Relaxed crystal structures

RbLi2As (Pmmn), relaxed in r2SCAN:
{"group": "Pmmn", "origin": 2, "cell": {"a": 4.466, "b": 6.931, "c": 6.475}, "sites": [["Rb", "2a", 0.25, 0.25, 0.097], ["Li", "4e", 0.25, 0.0614, 0.5852], ["As", "2b", 0.25, 0.75, 0.3596]]}

K2LiAs (Cmcm), relaxed in r2SCAN:
{"group": "Cmcm", "cell": {"a": 10.067, "b": 8.1, "c": 5.959}, "sites": [["K", "8g", 0.167, 0.6326, 0.25], ["Li", "4a", 0, 0, 0], ["As", "4c", 0, 0.2439, 0.25]]}

K3Li3As2 (R-3m), relaxed in r2SCAN:
{"group": "R-3m", "cell": {"a": 5.959, "c": 22.155}, "sites": [["K", "6c", 0, 0, 0.1032], ["K", "3b", 0, 0, 0.5], ["Li", "9e", 0.5, 0, 0], ["As", "6c", 0, 0, 0.2533]]}

K2Li3AsTe (R-3m), relaxed in r2SCAN:
{"group": "R-3m", "cell": {"a": 5.375, "c": 27.715}, "sites": [["K", "6c", 0, 0, 0.1204], ["Li", "9e", 0.5, 0, 0], ["As", "3a", 0, 0, 0], ["Te", "3b", 0, 0, 0.5]]}

K2Li4SbAs (Pmm2), relaxed in r2SCAN:
{"group": "Pmm2", "cell": {"a": 4.606, "b": 6.884, "c": 6.42}, "sites": [["K", "1a", 0, 0, 0.115], ["K", "1d", 0.5, 0.5, 0.9099], ["Li", "2g", 0, 0.2085, 0.595], ["Li", "2h", 0.5, 0.3135, 0.3999], ["As", "1b", 0, 0.5, 0.3392], ["Sb", "1c", 0.5, 0, 0.6757]]}

Cs3Li3As2 (R-3m), relaxed in r2SCAN:
{"group": "R-3m", "cell": {"a": 6.526, "c": 22.268}, "sites": [["Cs", "6c", 0, 0, 0.0984], ["Cs", "3b", 0, 0, 0.5], ["Li", "9e", 0.5, 0, 0], ["As", "6c", 0, 0, 0.2612]]}

Cs2LiAs (Cmcm), relaxed in r2SCAN:
{"group": "Cmcm", "cell": {"a": 11.293, "b": 8.197, "c": 6.508}, "sites": [["Cs", "8g", 0.1666, 0.6408, 0.25], ["Li", "4a", 0, 0, 0], ["As", "4c", 0, 0.2284, 0.25]]}

Cs3Li3SbAs (R3m), relaxed in r2SCAN:
{"group": "R3m", "cell": {"a": 6.675, "c": 23.107}, "sites": [["Cs", "3a", 0, 0, 0.106], ["Cs", "3a", 0, 0, 0.9102], ["Cs", "3a", 0, 0, 0.5046], ["Li", "9b", 0.4923, 0.5077, -0.0005], ["As", "3a", 0, 0, 0.2617], ["Sb", "3a", 0, 0, 0.743]]}

Cs3Li3As2 (P-62m), relaxed in r2SCAN:
{"group": "P-62m", "cell": {"a": 8.206, "c": 5.715}, "sites": [["Cs", "3g", 0.3357, 0, 0.5], ["Li", "3f", 0.5624, 0, 0], ["As", "2c", "1/3", "2/3", 0]]}

Cs3Li3As2 (P-3m1), relaxed in r2SCAN:
{"group": "P-3m1", "cell": {"a": 6.413, "c": 7.994}, "sites": [["Cs", "2d", "1/3", "2/3", 0.3462], ["Cs", "1b", 0, 0, 0.5], ["Li", "3e", 0.5, 0, 0], ["As", "2d", "1/3", "2/3", 0.7875]]}
